Relaxed crystal structures

Na3Tl(PO4)2 (C2/m), relaxed in r2SCAN:
{"group": "C2/m", "cell": {"a": 8.744, "b": 5.544, "c": 7.023, "beta": 90.67}, "sites": [["Na", "2a", 0, 0, 0], ["Na", "4i", 0.3121, 0, 0.2066], ["Tl", "2c", 0, 0, 0.5], ["P", "4i", 0.3465, 0, 0.7234], ["O", "4i", 0.2415, 0, 0.8925], ["O", "4i", 0.2565, 0, 0.5335], ["O", "8j", 0.0466, 0.2736, 0.2661]]}

Na2SrP4O12 (P4/nbm), relaxed in r2SCAN:
{"group": "P4/nbm", "origin": 2, "cell": {"a": 9.846, "c": 4.996}, "sites": [["Sr", "2b", 0.25, 0.25, 0.5], ["Na", "4f", 0, 0, 0.5], ["P", "8k", 0.5374, 0.25, 0], ["O", "8m", 0.6402, 0.3598, 0.1315], ["O", "16n", 0.4632, 0.1879, 0.2279]]}

Na2PbP4O12 (P4/nbm), relaxed in r2SCAN:
{"group": "P4/nbm", "origin": 2, "cell": {"a": 9.914, "c": 4.996}, "sites": [["Pb", "2b", 0.25, 0.25, 0.5], ["Na", "4f", 0, 0, 0.5], ["P", "8k", 0.5394, 0.25, 0], ["O", "8m", 0.6415, 0.3585, 0.1335], ["O", "16n", 0.4659, 0.1864, 0.2264]]}

Na2BaP4O12 (P4/nbm), relaxed in r2SCAN:
{"group": "P4/nbm", "origin": 2, "cell": {"a": 10.128, "c": 5.02}, "sites": [["Ba", "2b", 0.25, 0.25, 0.5], ["Na", "4f", 0, 0, 0.5], ["P", "8k", 0.5445, 0.25, 0], ["O", "8m", 0.6443, 0.3557, 0.135], ["O", "16n", 0.4719, 0.1869, 0.2233]]}

Na2SnP4O12 (P4/n), relaxed in r2SCAN:
{"group": "P4/n", "origin": 2, "cell": {"a": 9.851, "c": 4.987}, "sites": [["Sn", "2c", 0.25, 0.25, 0.4724], ["Na", "4e", 0, 0, 0.5], ["P", "8g", 0.5379, 0.2472, -0.0083], ["O", "8g", 0.6377, 0.3566, 0.1327], ["O", "8g", 0.4598, 0.1828, 0.2135], ["O", "8g", 0.4683, 0.3096, 0.7582]]}

Na5LaP8O24 (P422), relaxed in r2SCAN:
{"group": "P422", "cell": {"a": 9.746, "c": 5.021}, "sites": [["La", "1b", 0, 0, 0.5], ["Na", "1d", 0.5, 0.5, 0.5], ["Na", "4k", 0.2614, 0.2614, 0.5], ["P", "4l", 0.2865, 0, 0], ["P", "4o", 0.2174, 0.5, 0], ["O", "8p", 0.3872, 0.1106, 0.1289], ["O", "8p", 0.2074, 0.939, 0.2273], ["O", "8p", 0.2877, 0.5613, 0.7695]]}

Na3YP6O18 (P312), relaxed in r2SCAN:
{"group": "P312", "cell": {"a": 6.571, "c": 10.148}, "sites": [["Y", "1c", "1/3", "2/3", 0], ["Na", "1e", "2/3", "1/3", 0], ["Na", "1d", "1/3", "2/3", 0.5], ["Na", "1f", "2/3", "1/3", 0.5], ["P", "6l", 0.2528, 0.2672, 0.2478], ["O", "6l", 0.2248, 0.0126, 0.2384], ["O", "6l", 0.3656, 0.3925, 0.12], ["O", "6l", 0.3668, 0.381, 0.3724]]}

Na2PbP4O12 (P4/nbm), relaxed in HSE06:
{"group": "P4/nbm", "origin": 2, "cell": {"a": 9.964, "c": 5.033}, "sites": [["Pb", "2b", 0.25, 0.25, 0.5], ["Na", "4f", 0, 0, 0.5], ["P", "8k", 0.5402, 0.25, 0], ["O", "8m", 0.6413, 0.3587, 0.1285], ["O", "16n", 0.4669, 0.1887, 0.2261]]}

Na2PbP4O12 (I4/mcm), relaxed in r2SCAN:
{"group": "I4/mcm", "cell": {"a": 9.856, "c": 10.399}, "sites": [["Na", "8h", 0.2363, 0.7363, 0], ["Pb", "4c", 0, 0, 0], ["P", "16j", 0.2874, 0, 0.25], ["O", "16l", 0.1101, 0.6101, 0.3126], ["O", "32m", 0.0614, 0.2138, 0.3602]]}

K2PbP4O12 (I4/mcm), no spin, relaxed in r2SCAN:
{"group": "I4/mcm", "cell": {"a": 10.027, "c": 10.854}, "sites": [["K", "8h", 0.2315, 0.7315, 0], ["Pb", "4c", 0, 0, 0], ["P", "16j", 0.2861, 0, 0.25], ["O", "16l", 0.1129, 0.6129, 0.1997], ["O", "32m", 0.0477, 0.2139, 0.1388]]}

Na2PbP4O12 (Cmme), relaxed in r2SCAN:
{"group": "Cmme", "cell": {"a": 13.913, "b": 13.962, "c": 5.189}, "sites": [["Pb", "4d", 0, 0, 0.5], ["Na", "4f", 0.25, 0.25, 0.5], ["Na", "4b", 0.25, 0, 0.5], ["P", "16o", 0.3907, 0.8557, 0.0117], ["O", "8m", 0, 0.3593, 0.1262], ["O", "8n", 0.8861, 0.25, 0.8857], ["O", "16o", 0.3284, 0.8638, 0.2415], ["O", "16o", 0.3827, 0.9226, 0.7894]]}
